Relaxed structures from a DFT study of a Si dangling bond (backed by three O) near the interface of SiO2 on the polar faces of 4H-SiC

They can include metastable forms and reference structures, such as a clean host or a free molecule. Learned potentials proposed many of the starting structures, and made any amorphous part.

A reaction's end (C91H9O63Si120, charge +1), relaxed in r2SCAN:
283
Lattice="11.0972 0 0 -0.4268 11.089 0 -0.8096 0.6209 25.9901" pbc="T T T"
C 4.065 4.632 0.499
C 4.936 1.629 0.634
C 3.173 7.626 0.621
C 7.96 1.04 0.727
C 0.974 5.301 0.72
C 6.16 6.862 0.695
C 8.277 9.027 0.695
C 2.318 10.559 0.749
C 10.851 0.111 0.754
C 1.887 2.381 0.751
C 10.013 3.051 0.774
C 7.034 3.889 0.772
C 9.184 6.066 0.809
C 0.184 8.288 0.796
C 5.305 9.814 0.776
Si 3.628 2.895 1.225
Si 2.756 5.852 1.162
Si 6.597 2.174 1.341
Si 5.741 5.129 1.29
Si 7.855 7.32 1.347
Si 4.88 8.084 1.328
Si 1.896 8.818 1.336
Si 7.034 10.321 1.264
Si 1.46 0.661 1.371
Si 0.606 3.578 1.374
Si 8.738 4.317 1.384
Si -0.224 6.584 1.428
Si 9.985 9.499 1.37
Si 4.035 11.04 1.353
Si 9.633 1.364 1.485
C 2.752 5.843 3.119
C 6.594 2.151 3.229
C 3.621 2.897 3.155
C 5.729 5.111 3.191
C 7.876 7.319 3.23
C 4.879 8.071 3.213
C 1.906 8.805 3.226
C 7.035 10.311 3.186
C 4.035 11.036 3.234
C 1.468 0.668 3.253
C 9.602 1.388 3.322
C 0.619 3.609 3.255
C 8.736 4.356 3.258
C -0.221 6.571 3.283
C 10 9.521 3.253
Si 3.185 1.178 3.849
Si 5.31 3.386 3.836
Si 2.341 4.125 3.813
Si 7.439 5.594 3.85
Si 4.449 6.341 3.818
Si 1.497 7.072 3.844
Si 6.592 8.571 3.831
Si 6.171 0.429 3.854
Si 0.21 1.895 3.913
Si 8.298 2.632 3.883
Si 10.446 4.844 3.886
Si 9.582 7.804 3.883
Si 3.607 9.306 3.858
Si 0.619 10.026 3.873
Si 8.727 10.751 3.891
C 5.313 3.381 5.741
C 2.343 4.126 5.73
C 7.442 5.596 5.745
C 4.453 6.344 5.726
C 1.493 7.074 5.745
C 6.59 8.566 5.734
C 6.17 0.418 5.751
C 3.184 1.174 5.756
C 0.2 1.898 5.791
C 8.297 2.633 5.768
C 10.442 4.85 5.768
C 9.585 7.808 5.768
C 3.607 9.305 5.757
C 0.621 10.03 5.771
C 8.724 10.756 5.776
Si 1.481 0.67 6.398
Si 9.579 1.397 6.383
Si 6.586 2.139 6.374
Si 3.612 2.894 6.381
Si 0.639 3.63 6.377
Si 8.727 4.362 6.37
Si 5.729 5.112 6.357
Si 2.762 5.845 6.377
Si -0.217 6.579 6.369
Si 7.865 7.328 6.36
Si 4.884 8.068 6.366
Si 1.907 8.799 6.385
Si 10.01 9.533 6.395
Si 7.015 10.279 6.391
Si 4.036 11.027 6.385
C 5.726 5.115 8.247
C 7.862 7.336 8.242
C 1.478 0.674 8.293
C 9.576 1.395 8.26
C 6.581 2.131 8.262
C 3.612 2.89 8.287
C 0.643 3.632 8.262
C 8.73 4.361 8.254
C 2.758 5.845 8.282
C -0.214 6.585 8.251
C 4.886 8.067 8.268
C 1.906 8.8 8.281
C 10.01 9.539 8.284
C 7.014 10.283 8.288
C 4.034 11.025 8.287
Si 6.991 3.863 8.841
Si 9.161 6.118 8.831
Si 7.873 0.922 8.915
Si 4.882 1.657 8.935
Si 1.908 2.405 8.923
Si 10.038 3.111 8.852
Si 4.033 4.613 8.917
Si 1.052 5.351 8.912
Si 6.163 6.835 8.888
Si 3.187 7.569 8.914
Si 0.196 8.305 8.901
Si 8.296 9.05 8.904
Si 5.308 9.788 8.918
Si 2.33 10.527 8.913
Si -0.665 11.27 8.908
C 10.048 3.101 10.72
C 6.982 3.855 10.699
C 9.16 6.125 10.686
C 7.875 0.927 10.833
C 1.905 2.413 10.837
C 4.036 4.615 10.834
C 1.051 5.349 10.832
C 6.164 6.834 10.794
C 3.19 7.572 10.828
C 0.19 8.3 10.799
C 8.294 9.05 10.806
C 5.307 9.789 10.831
C 2.324 10.53 10.808
C -0.67 11.278 10.807
C 4.878 1.657 10.872
Si 8.73 4.36 11.113
Si 1.469 0.68 11.414
Si 5.768 5.098 11.398
Si -0.26 6.567 11.405
Si 7.88 7.305 11.396
Si 1.892 8.805 11.416
Si 10.011 9.548 11.404
Si 7.018 10.284 11.443
Si 9.585 1.43 11.456
Si 6.604 2.169 11.453
Si 3.597 2.906 11.501
Si 0.601 3.626 11.46
Si 2.764 5.849 11.461
Si 4.899 8.065 11.459
Si 4.019 11.006 11.474
C 8.735 4.345 12.841
C 1.473 0.681 13.28
C 5.81 5.089 13.293
C -0.288 6.54 13.318
C 7.895 7.278 13.304
C 1.873 8.802 13.299
C 10.012 9.563 13.284
C 7.017 10.283 13.342
C 9.58 1.457 13.445
C 6.616 2.182 13.397
C 0.561 3.631 13.424
C 2.784 5.866 13.385
C 4.914 8.062 13.42
C 4.017 10.99 13.406
C 3.578 2.926 13.476
Si 7.636 5.443 13.817
Si 8.354 2.884 13.896
Si 10.192 4.797 13.868
Si 4.555 6.308 13.938
Si 1.416 7.08 13.904
Si 9.591 7.821 13.864
Si 0.613 10.05 13.896
Si 8.725 10.784 13.941
Si 6.167 0.434 13.967
Si 3.158 1.153 13.971
Si 0.221 1.879 14.002
Si 5.342 3.415 13.966
Si 2.241 4.198 14.05
Si 6.657 8.534 13.969
Si 3.551 9.233 14.001
C 8.716 4.412 15.168
H 1.261 7.172 15.356
O 9.516 7.949 15.502
O 6.056 0.426 15.593
O 2.959 1.026 15.609
O 5.502 3.629 15.609
O 4.827 6.21 15.603
O 6.949 8.558 15.635
O 3.323 8.952 15.649
O 0.681 10.203 15.553
O 8.71 10.521 15.58
O 0.427 1.659 15.669
O 1.983 4.497 15.675
Si 8.47 9.013 16.145
Si 1.529 0.548 16.228
H 8.699 4.453 16.254
Si 5.185 4.903 16.54
H 5.184 7.726 16.934
Si 6.218 0.81 17.133
H 10.396 1.77 17.082
Si 2.383 5.117 17.115
O 2.458 6.754 17.141
Si 2.986 8.265 17.061
O 7.45 1.827 17.309
O 3.871 4.575 17.422
O 4.649 8.172 17.634
O 4.875 1.498 17.728
O 6.249 5.314 17.685
O 8.723 8.972 17.719
O 1.226 11.49 17.833
O 10.016 1.551 17.946
O 6.081 10.467 17.896
O 2.214 9.141 18.142
O 1.49 4.589 18.347
Si 8.611 2.171 18.389
O 8.713 3.792 18.537
O 8.926 6.495 18.713
Si 5.627 9.154 18.678
Si 8.395 8.001 18.961
Si 1.464 10.35 18.975
Si 4.54 2.221 19.145
O 6.761 8.101 19.068
O 2.979 2.602 19.285
Si 5.873 5.038 19.288
O 5.478 3.484 19.433
Si 8.697 5.087 19.509
O 0.044 9.966 19.617
Si 1.87 3.705 19.675
O 8.157 1.445 19.764
H 4.819 5.938 19.753
O 4.659 9.503 19.875
O 0.512 3.002 20.205
O 7.219 5.245 20.158
O 2.434 10.714 20.236
O 4.963 1.128 20.252
O 9.016 8.608 20.301
O 9.805 4.892 20.656
Si 4.005 10.763 20.678
Si 10.091 9.697 20.829
O 2.434 4.651 20.888
Si 8.669 1.175 21.273
Si -0.524 3.617 21.31
O 9.279 11.012 21.296
O 9.497 2.499 21.718
O 1.057 6.701 21.755
O -0.218 9.029 22.067
O 7.348 0.919 22.189
Si 1.654 5.253 22.191
O 4.569 10.614 22.178
O 0.41 4.223 22.505
Si 0.2 7.639 22.765
Si 5.629 11.508 23.059
O 9.966 6.803 23.198
O 2.538 5.509 23.515
O 5.184 1.544 23.782
O 1.15 7.923 24.045
O 8.838 4.462 24.087
O 4.13 3.699 24.214
O 9.756 2.029 24.305
O 5.085 5.993 24.304
O 3.942 8.188 24.261
O 6.679 8.249 24.27
O 2.392 10.123 24.322
O 8.71 10.375 24.321
O 6.164 10.654 24.301
O -0.001 11.238 24.322
O 2.612 1.592 24.359
Si 9.589 5.88 24.47
Si 3.692 5.172 24.611
Si 4.073 2.201 24.738
Si 5.325 7.515 24.818
Si 2.45 8.568 24.765
Si 7.321 9.668 24.835
Si 1.498 11.323 24.898
Si 9.633 11.626 24.882
Si 8.794 3.124 25.038
O 7.434 2.147 25.314
O -0.091 5.672 25.277
O 8.545 6.764 25.348
H 0.995 3.013 25.646
H 6.257 4.499 25.668
H -0.646 8.862 25.69
H 4.462 10.445 25.674

A reaction's end (C91H9O63Si120, charge +1), relaxed in r2SCAN:
283
Lattice="11.0972 0 0 -0.4268 11.089 0 -0.8096 0.6209 25.9901" pbc="T T T"
C 4.069 4.636 0.504
C 4.938 1.634 0.638
C 3.176 7.625 0.626
C 7.964 1.041 0.731
C 0.977 5.301 0.723
C 6.163 6.864 0.699
C 8.28 9.029 0.696
C 2.322 10.559 0.749
C 10.855 0.113 0.755
C 1.891 2.382 0.751
C 10.018 3.053 0.776
C 7.037 3.89 0.774
C 9.186 6.067 0.81
C 0.187 8.289 0.796
C 5.308 9.816 0.775
Si 3.63 2.898 1.23
Si 2.759 5.853 1.169
Si 6.6 2.176 1.345
Si 5.745 5.131 1.296
Si 4.882 8.086 1.331
Si 1.899 8.818 1.339
Si 7.036 10.322 1.268
Si 1.464 0.662 1.373
Si 0.61 3.579 1.378
Si 8.74 4.318 1.387
Si -0.221 6.586 1.43
Si 7.858 7.323 1.35
Si 9.987 9.5 1.373
Si 4.038 11.042 1.355
Si 9.636 1.365 1.49
C 2.752 5.843 3.122
C 6.595 2.151 3.231
C 3.622 2.898 3.157
C 5.73 5.113 3.193
C 7.877 7.32 3.231
C 4.879 8.073 3.213
C 1.906 8.806 3.226
C 7.035 10.312 3.187
C 4.036 11.036 3.234
C 1.47 0.669 3.253
C 9.603 1.389 3.324
C 0.62 3.61 3.256
C 8.737 4.356 3.258
C -0.221 6.573 3.283
C 10.001 9.522 3.253
Si 5.31 3.387 3.839
Si 2.341 4.126 3.817
Si 4.449 6.342 3.821
Si 1.497 7.073 3.847
Si 6.592 8.572 3.834
Si 6.171 0.43 3.856
Si 3.185 1.179 3.851
Si 0.211 1.896 3.915
Si 8.299 2.633 3.886
Si 10.446 4.844 3.887
Si 7.44 5.595 3.852
Si 9.583 7.805 3.885
Si 3.607 9.308 3.861
Si 0.62 10.027 3.875
Si 8.727 10.752 3.894
C 5.311 3.382 5.741
C 2.341 4.127 5.73
C 7.44 5.597 5.744
C 4.452 6.345 5.726
C 1.491 7.075 5.745
C 6.588 8.567 5.734
C 6.168 0.418 5.751
C 3.182 1.174 5.755
C 0.199 1.899 5.791
C 8.295 2.633 5.768
C 10.441 4.851 5.767
C 9.583 7.809 5.768
C 3.605 9.305 5.756
C 0.62 10.031 5.771
C 8.722 10.757 5.776
Si 1.479 0.67 6.4
Si 9.577 1.397 6.384
Si 6.583 2.139 6.374
Si 3.61 2.894 6.383
Si 0.637 3.63 6.378
Si 8.725 4.363 6.371
Si 5.727 5.113 6.358
Si 2.76 5.846 6.379
Si -0.219 6.58 6.37
Si 7.862 7.329 6.361
Si 4.882 8.069 6.368
Si 1.905 8.8 6.387
Si 10.008 9.534 6.396
Si 7.013 10.279 6.392
Si 4.034 11.028 6.386
C 5.722 5.115 8.245
C -0.218 6.586 8.249
C 7.857 7.336 8.24
C 1.474 0.674 8.292
C 9.573 1.396 8.259
C 6.576 2.131 8.26
C 3.608 2.889 8.286
C 0.639 3.632 8.26
C 8.726 4.362 8.252
C 2.754 5.846 8.281
C 4.881 8.067 8.267
C 1.902 8.801 8.281
C 10.007 9.539 8.283
C 7.01 10.283 8.287
C 4.029 11.024 8.287
Si 6.987 3.863 8.838
Si 9.157 6.118 8.83
Si 7.869 0.922 8.913
Si 4.877 1.655 8.936
Si 1.903 2.405 8.923
Si 10.034 3.112 8.852
Si 4.028 4.613 8.916
Si 1.047 5.35 8.911
Si 6.159 6.835 8.889
Si 3.183 7.57 8.917
Si 0.193 8.305 8.903
Si 8.292 9.049 8.903
Si 5.303 9.788 8.92
Si 2.325 10.527 8.916
Si -0.669 11.27 8.908
C 10.042 3.103 10.718
C 6.976 3.854 10.694
C 9.153 6.124 10.683
C 7.869 0.927 10.828
C 1.896 2.413 10.834
C 4.029 4.614 10.829
C 1.042 5.348 10.826
C 6.158 6.834 10.793
C 3.184 7.572 10.828
C 0.185 8.3 10.798
C 8.288 9.049 10.802
C 5.301 9.789 10.829
C 2.317 10.529 10.81
C -0.677 11.278 10.805
C 4.871 1.655 10.87
Si 8.723 4.361 11.111
Si 1.461 0.68 11.415
Si 9.578 1.431 11.449
Si 6.596 2.169 11.448
Si 5.761 5.097 11.394
Si -0.267 6.567 11.403
Si 7.873 7.304 11.395
Si 1.888 8.804 11.425
Si 10.005 9.547 11.402
Si 7.013 10.283 11.438
Si 3.589 2.904 11.496
Si 0.596 3.627 11.46
Si 2.754 5.848 11.457
Si 4.893 8.066 11.465
Si 4.011 11.003 11.48
C 8.726 4.346 12.839
C 1.461 0.682 13.281
C 5.801 5.084 13.286
C -0.297 6.54 13.312
C 7.889 7.276 13.302
C 1.866 8.801 13.306
C 10.004 9.564 13.279
C 7.013 10.283 13.332
C 9.571 1.46 13.434
C 6.606 2.182 13.39
C 0.556 3.633 13.429
C 2.77 5.862 13.37
C 4.908 8.062 13.417
C 4.006 10.986 13.413
C 3.566 2.921 13.459
Si 7.622 5.445 13.81
Si 8.343 2.881 13.884
Si 10.186 4.8 13.861
Si 4.537 6.309 13.921
Si 1.409 7.077 13.906
Si 9.585 7.821 13.861
Si 0.605 10.049 13.898
Si 8.719 10.789 13.93
Si 6.16 0.429 13.951
Si 3.147 1.153 13.97
Si 0.208 1.881 13.998
Si 5.322 3.41 13.954
Si 6.651 8.534 13.973
Si 3.544 9.221 14.04
Si 2.242 4.197 14.053
C 8.712 4.407 15.161
H 1.251 7.145 15.355
O 9.527 7.961 15.5
O 6.078 0.424 15.577
O 2.933 1.045 15.609
O 5.427 3.607 15.602
O 4.758 6.181 15.565
O 6.98 8.585 15.616
O 0.655 10.218 15.552
O 8.723 10.551 15.575
O 0.388 1.662 15.676
O 2.033 4.465 15.69
O 3.317 8.945 15.667
Si 8.481 9.036 16.129
Si 1.508 0.554 16.23
H 8.705 4.455 16.248
Si 5.126 4.915 16.496
H 10.419 2.053 16.993
Si 6.199 0.712 17.13
Si 2.391 5.137 17.127
O 2.392 6.754 17.127
Si 3.055 8.242 17.117
O 7.439 1.757 17.344
O 3.891 4.634 17.489
O 6.343 5.22 17.538
O 4.873 1.457 17.709
O 8.767 9.026 17.705
O 1.612 0.435 17.841
O 4.519 8.143 17.795
O 10.067 2.187 17.896
O 6.043 10.395 17.883
O 2.088 9.126 18.075
Si 8.57 2.19 18.386
O 1.494 4.556 18.351
Si 5.546 9.04 18.639
O 8.222 3.871 18.717
O 9.031 6.584 18.789
Si 6.59 4.501 18.942
Si 1.472 10.342 18.946
O 6.784 8.074 19.021
Si 8.39 8.098 18.956
Si 4.559 2.16 19.128
O 3.037 2.615 19.303
O 5.562 3.415 19.391
Si 1.907 3.701 19.677
Si 8.75 5.28 19.67
O 0.058 10.038 19.664
O 8.294 1.412 19.756
O 4.83 9.515 19.992
O 0.578 2.954 20.247
O 7.188 5.406 20.152
O 2.506 10.696 20.168
O 5.014 1.119 20.255
O 8.996 8.697 20.309
O 9.896 4.841 20.64
H 4.274 6.511 20.748
Si 4.058 10.74 20.681
O 2.452 4.656 20.891
Si -0.98 9.726 20.862
H 4.913 6.76 21.035
Si 8.702 1.168 21.315
Si -0.444 3.56 21.353
O 9.327 11.036 21.39
O 9.501 2.521 21.736
O 1.05 6.686 21.754
O -0.211 9.011 22.081
O 7.344 0.942 22.17
Si 1.688 5.26 22.199
O 4.525 10.674 22.224
O 0.456 4.209 22.534
Si 0.206 7.623 22.776
Si 5.628 11.533 23.07
O 9.966 6.78 23.189
O 2.562 5.543 23.516
O 5.231 1.591 23.812
O 8.844 4.455 24.084
O 1.151 7.902 24.056
O 4.099 3.703 24.212
O 9.761 2.027 24.302
O 5.104 5.988 24.315
O 3.943 8.176 24.266
O 6.68 8.255 24.271
O 2.384 10.106 24.322
O 8.72 10.373 24.325
O 6.183 10.666 24.292
O 0.006 11.246 24.32
O 2.636 1.573 24.351
Si 9.59 5.874 24.477
Si 3.701 5.182 24.621
Si 4.08 2.209 24.747
Si 5.331 7.515 24.825
Si 2.451 8.557 24.772
Si 7.326 9.673 24.837
Si 1.506 11.316 24.899
Si 9.64 11.625 24.887
Si 8.801 3.12 25.044
O 7.447 2.143 25.319
O -0.089 5.672 25.279
O 8.542 6.759 25.346
H 1 3.014 25.646
H 6.26 4.5 25.67
H -0.644 8.865 25.691
H 4.465 10.445 25.672

A reaction's end (C91H9O63Si120, charge +1), relaxed in r2SCAN:
283
Lattice="11.0972 0 0 -0.4268 11.089 0 -0.8096 0.6209 25.9901" pbc="T T T"
C 4.064 4.635 0.497
C 4.934 1.633 0.64
C 3.172 7.624 0.621
C 7.961 1.04 0.73
C 0.974 5.3 0.721
C 6.16 6.863 0.695
C 8.279 9.026 0.699
C 2.319 10.559 0.75
C 10.852 0.111 0.755
C 1.887 2.381 0.752
C 10.014 3.051 0.775
C 7.034 3.889 0.772
C 9.185 6.066 0.808
C 0.184 8.288 0.796
C 5.304 9.815 0.777
Si 3.627 2.897 1.227
Si 2.755 5.853 1.164
Si 6.597 2.175 1.343
Si 5.741 5.13 1.29
Si 7.856 7.32 1.348
Si 4.879 8.085 1.328
Si 1.896 8.818 1.336
Si 7.034 10.32 1.265
Si 1.46 0.661 1.372
Si 0.607 3.578 1.376
Si 8.738 4.316 1.384
Si -0.224 6.584 1.428
Si 9.985 9.499 1.372
Si 4.034 11.041 1.355
Si 9.634 1.364 1.487
C 2.751 5.843 3.12
C 6.594 2.151 3.23
C 3.62 2.899 3.156
C 5.729 5.112 3.191
C 7.876 7.319 3.23
C 4.878 8.072 3.212
C 1.905 8.805 3.226
C 7.034 10.312 3.186
C 4.035 11.036 3.236
C 1.468 0.668 3.253
C 9.602 1.388 3.324
C 0.619 3.609 3.256
C 8.736 4.356 3.257
C -0.221 6.572 3.283
C 10.001 9.521 3.254
Si 3.184 1.179 3.849
Si 5.31 3.387 3.836
Si 2.341 4.126 3.814
Si 7.439 5.594 3.849
Si 4.449 6.341 3.818
Si 1.497 7.072 3.844
Si 6.592 8.571 3.831
Si 6.171 0.429 3.855
Si 0.21 1.896 3.913
Si 8.298 2.633 3.884
Si 10.445 4.844 3.886
Si 9.582 7.804 3.883
Si 3.607 9.307 3.858
Si 0.619 10.027 3.874
Si 8.726 10.751 3.892
C 5.312 3.382 5.741
C 2.342 4.127 5.73
C 7.441 5.597 5.744
C 4.453 6.344 5.726
C 1.492 7.075 5.744
C 6.589 8.567 5.734
C 6.169 0.419 5.751
C 3.183 1.174 5.756
C 0.199 1.899 5.791
C 8.296 2.633 5.768
C 10.442 4.851 5.768
C 9.584 7.809 5.768
C 3.607 9.305 5.756
C 0.621 10.031 5.771
C 8.723 10.757 5.776
Si 1.48 0.67 6.398
Si 9.578 1.397 6.383
Si 6.585 2.14 6.373
Si 3.611 2.894 6.381
Si 0.638 3.63 6.377
Si 8.727 4.362 6.37
Si 5.729 5.112 6.357
Si 2.762 5.846 6.376
Si -0.217 6.58 6.368
Si 7.864 7.329 6.359
Si 4.884 8.068 6.366
Si 1.906 8.8 6.384
Si 10.01 9.534 6.395
Si 7.015 10.28 6.391
Si 4.035 11.028 6.384
C 5.725 5.115 8.246
C -0.215 6.586 8.249
C 7.86 7.336 8.24
C 1.477 0.674 8.293
C 9.575 1.396 8.261
C 6.58 2.132 8.262
C 3.611 2.89 8.286
C 0.642 3.632 8.26
C 8.729 4.361 8.253
C 2.757 5.846 8.28
C 4.885 8.068 8.267
C 1.905 8.802 8.28
C 10.01 9.54 8.284
C 7.013 10.285 8.288
C 4.032 11.025 8.286
Si 6.99 3.863 8.84
Si 9.16 6.118 8.828
Si 7.872 0.923 8.916
Si 4.882 1.656 8.934
Si 1.907 2.405 8.921
Si 10.037 3.112 8.853
Si 4.032 4.613 8.914
Si 1.051 5.351 8.908
Si 6.162 6.835 8.888
Si 3.186 7.571 8.913
Si 0.196 8.306 8.901
Si 8.295 9.051 8.902
Si 5.307 9.789 8.918
Si 2.329 10.528 8.914
Si -0.666 11.271 8.909
C 10.048 3.102 10.722
C 6.981 3.855 10.699
C 9.157 6.124 10.682
C 7.874 0.931 10.836
C 1.902 2.414 10.835
C 4.035 4.615 10.83
C 1.048 5.349 10.826
C 6.162 6.834 10.794
C 3.189 7.574 10.826
C 0.19 8.302 10.798
C 8.293 9.051 10.803
C 5.307 9.791 10.828
C 2.323 10.53 10.809
C -0.672 11.28 10.807
C 4.878 1.655 10.871
Si 8.728 4.361 11.111
Si 1.467 0.68 11.415
Si 5.767 5.097 11.396
Si 2.761 5.85 11.45
Si -0.263 6.568 11.398
Si 7.879 7.306 11.391
Si 1.892 8.806 11.423
Si 10.01 9.549 11.404
Si 7.018 10.285 11.442
Si 9.584 1.431 11.458
Si 6.6 2.171 11.457
Si 3.597 2.903 11.49
Si 0.602 3.629 11.459
Si 4.898 8.069 11.459
Si 4.018 11.003 11.478
C 8.732 4.343 12.84
C 1.47 0.683 13.279
C 5.806 5.085 13.297
C -0.293 6.541 13.305
C 7.896 7.278 13.294
C 1.873 8.803 13.307
C 10.012 9.566 13.281
C 7.018 10.285 13.335
C 9.579 1.46 13.448
C 6.609 2.186 13.412
C 0.565 3.637 13.436
C 2.779 5.864 13.37
C 4.914 8.067 13.41
C 4.015 10.987 13.407
C 3.576 2.92 13.458
Si 7.635 5.45 13.808
Si 8.351 2.884 13.898
Si 10.188 4.803 13.861
Si 4.546 6.319 13.912
Si 1.411 7.079 13.892
Si 9.591 7.823 13.859
Si 0.612 10.053 13.903
Si 8.724 10.784 13.944
Si 6.165 0.427 13.968
Si 3.156 1.148 13.968
Si 0.22 1.879 14.008
Si 5.323 3.414 13.967
Si 2.261 4.19 14.022
Si 6.659 8.535 13.968
Si 3.553 9.228 14.033
C 8.711 4.417 15.167
H 1.247 7.132 15.34
O 9.532 7.949 15.495
O 6.059 0.409 15.588
O 2.958 1.046 15.606
O 5.381 3.637 15.641
O 4.782 6.213 15.57
O 6.978 8.56 15.608
O 0.677 10.223 15.555
O 8.722 10.523 15.581
O 0.427 1.673 15.675
O 2.12 4.445 15.69
O 3.334 8.957 15.665
Si 8.476 9.009 16.141
Si 1.534 0.561 16.238
H 8.7 4.459 16.254
Si 5.26 4.987 16.485
Si 6.234 0.696 17.146
H 10.385 1.712 17.083
Si 2.269 5.207 17.082
O 2.357 6.8 17.121
Si 3.061 8.289 17.12
O 7.44 1.758 17.328
O 3.884 4.805 17.532
O 6.324 5.274 17.65
O 8.732 8.954 17.713
O 1.655 0.448 17.845
O 4.885 1.382 17.756
O 4.514 8.119 17.813
O 6.084 10.349 17.86
O 10.017 1.517 17.958
O 2.101 9.148 18.086
O 1.487 4.576 18.331
Si 8.606 2.131 18.389
H 4.062 5.256 18.399
O 8.724 3.764 18.511
Si 5.567 9.026 18.645
O 8.97 6.477 18.701
Si 8.387 7.981 18.948
Si 1.469 10.359 18.962
Si 4.593 2.16 19.142
O 6.766 8.015 19.055
O 3.06 2.667 19.223
O 5.579 3.417 19.33
Si 6.037 4.946 19.257
Si 8.793 5.063 19.479
O 0.053 10.027 19.649
Si 1.894 3.683 19.662
H 4.883 5.792 19.654
O 8.153 1.45 19.784
O 4.825 9.54 19.97
O 0.576 2.933 20.205
O 7.316 5.198 20.174
O 2.497 10.694 20.192
O 4.969 1.155 20.326
O 9.038 8.587 20.279
O 9.91 4.847 20.605
Si 4.053 10.747 20.698
O 2.447 4.669 20.847
Si 10.088 9.69 20.825
Si 8.666 1.161 21.289
Si -0.468 3.564 21.303
O 9.249 10.983 21.315
O 9.532 2.474 21.713
O 1.052 6.691 21.742
O -0.224 9.017 22.067
O 7.347 0.936 22.213
Si 1.672 5.254 22.174
O 4.539 10.639 22.233
O 0.461 4.187 22.491
Si 0.199 7.63 22.759
Si 5.627 11.518 23.083
O 9.971 6.783 23.19
O 2.563 5.522 23.488
O 5.21 1.569 23.816
O 1.153 7.907 24.038
O 8.841 4.457 24.086
O 4.11 3.7 24.214
O 9.759 2.028 24.305
O 5.095 5.99 24.306
O 3.94 8.178 24.263
O 6.68 8.251 24.27
O 2.385 10.113 24.323
O 8.713 10.372 24.325
O 6.169 10.659 24.319
O 0.001 11.24 24.322
O 2.621 1.583 24.358
Si 9.591 5.875 24.471
Si 3.694 5.178 24.608
Si 4.073 2.205 24.749
Si 5.327 7.515 24.819
Si 2.447 8.56 24.764
Si 7.324 9.668 24.839
Si 1.499 11.318 24.898
Si 9.634 11.625 24.883
Si 8.798 3.121 25.04
O 7.441 2.144 25.319
O -0.089 5.668 25.278
O 8.547 6.762 25.346
H 0.995 3.013 25.646
H 6.257 4.498 25.668
H -0.646 8.864 25.69
H 4.46 10.446 25.675
